Relaxed structures: PbO on Mo0.75W0.25Se2

In the stack, the two sheets are strained by up to about 3% to share a cell.

The stack (Mo18O30Pb30Se48W6), relaxed in r2SCAN+rVV10:
132
Lattice="11.6418 0 0 0 19.7754 0 0 0 23.3938" pbc="T T F"
Se 3.886 0 7.007
Se 9.702 0 7.012
Se 0.971 1.649 7.007
Se 6.795 1.647 7.01
Se 3.884 3.297 7.003
Se 9.705 3.296 7.014
Se 0.969 4.942 7.009
Se 6.794 4.945 7.011
Se 3.887 6.592 7.003
Se 9.704 6.592 7.011
Se 0.968 8.241 7.009
Se 6.794 8.239 7.012
Se 3.885 9.888 7
Se 9.706 9.888 7.013
Se 0.968 11.535 7.009
Se 6.794 11.537 7.012
Se 3.887 13.183 7.004
Se 9.703 13.183 7.011
Se 0.97 14.834 7.008
Se 6.794 14.83 7.011
Se 3.883 16.479 7.004
Se 9.704 16.479 7.014
Se 0.972 18.127 7.007
Se 6.795 18.129 7.01
W 5.814 0 8.66
Mo 11.632 -0.001 8.66
Mo 8.73 1.644 8.669
Mo 2.913 1.654 8.658
Mo 5.81 3.296 8.661
W 11.638 3.294 8.663
Mo 2.909 4.94 8.654
Mo 8.731 4.95 8.669
W 5.816 6.592 8.663
Mo 11.633 6.59 8.665
Mo 2.907 8.245 8.651
Mo 8.731 8.235 8.668
Mo 5.812 9.888 8.663
W 11.638 9.888 8.666
Mo 2.908 11.53 8.652
Mo 8.731 11.54 8.668
W 5.816 13.184 8.663
Mo 11.633 13.186 8.664
Mo 2.911 14.835 8.656
Mo 8.73 14.826 8.669
Mo 5.809 16.48 8.66
W 11.637 16.481 8.661
Mo 2.914 18.122 8.658
Mo 8.73 18.132 8.67
Se 3.885 0.002 10.319
Se 9.703 0 10.332
Se 0.98 1.645 10.307
Se 6.786 1.645 10.316
Se 3.881 3.303 10.314
Se 9.708 3.298 10.326
Se 0.977 4.937 10.316
Se 6.788 4.942 10.322
Se 3.88 6.598 10.3
Se 9.708 6.593 10.325
Se 0.974 8.24 10.322
Se 6.789 8.238 10.325
Se 3.878 9.885 10.3
Se 9.711 9.887 10.32
Se 0.975 11.538 10.32
Se 6.789 11.539 10.324
Se 3.881 13.176 10.305
Se 9.706 13.182 10.327
Se 0.979 14.838 10.311
Se 6.787 14.834 10.319
Se 3.882 16.475 10.32
Se 9.707 16.478 10.328
Se 0.981 18.128 10.304
Se 6.785 18.129 10.314
Pb 4.192 2.142 13.962
Pb 8.076 2.148 13.959
Pb 0.303 2.153 13.966
Pb 0.306 6.108 13.959
Pb 4.194 6.096 13.969
Pb 8.072 6.103 13.958
Pb 0.307 10.056 13.957
Pb 4.195 10.06 13.972
Pb 8.07 10.058 13.958
Pb 0.305 14.006 13.962
Pb 4.194 14.02 13.965
Pb 8.074 14.012 13.959
Pb 0.302 17.966 13.968
Pb 4.192 17.97 13.96
Pb 8.077 17.968 13.959
O 0.309 0.171 15.162
O 4.19 0.168 15.164
O 8.07 0.17 15.161
O 2.249 2.148 15.198
O 6.132 2.148 15.198
O 10.009 2.148 15.204
O 0.309 4.129 15.163
O 4.19 4.12 15.164
O 8.07 4.126 15.161
O 2.248 6.102 15.199
O 6.133 6.102 15.202
O 10.01 6.102 15.199
O 0.309 8.081 15.163
O 4.189 8.079 15.164
O 8.07 8.08 15.161
O 2.248 10.057 15.199
O 6.133 10.058 15.205
O 10.01 10.057 15.198
O 0.309 12.032 15.163
O 4.19 12.04 15.164
O 8.071 12.036 15.161
O 2.25 14.013 15.199
O 6.134 14.013 15.2
O 10.011 14.012 15.202
O 0.309 15.987 15.163
O 4.19 15.994 15.164
O 8.07 15.989 15.161
O 2.249 17.968 15.198
O 6.132 17.968 15.197
O 10.009 17.968 15.206
Pb 2.25 0.17 16.401
Pb 6.132 0.17 16.401
Pb 10.011 0.171 16.403
Pb 2.249 4.125 16.401
Pb 6.132 4.124 16.401
Pb 10.011 4.126 16.402
Pb 2.249 8.08 16.401
Pb 6.133 8.079 16.402
Pb 10.011 8.08 16.401
Pb 2.249 12.035 16.401
Pb 6.133 12.036 16.402
Pb 10.011 12.034 16.401
Pb 2.25 15.99 16.401
Pb 6.132 15.991 16.401
Pb 10.011 15.989 16.402
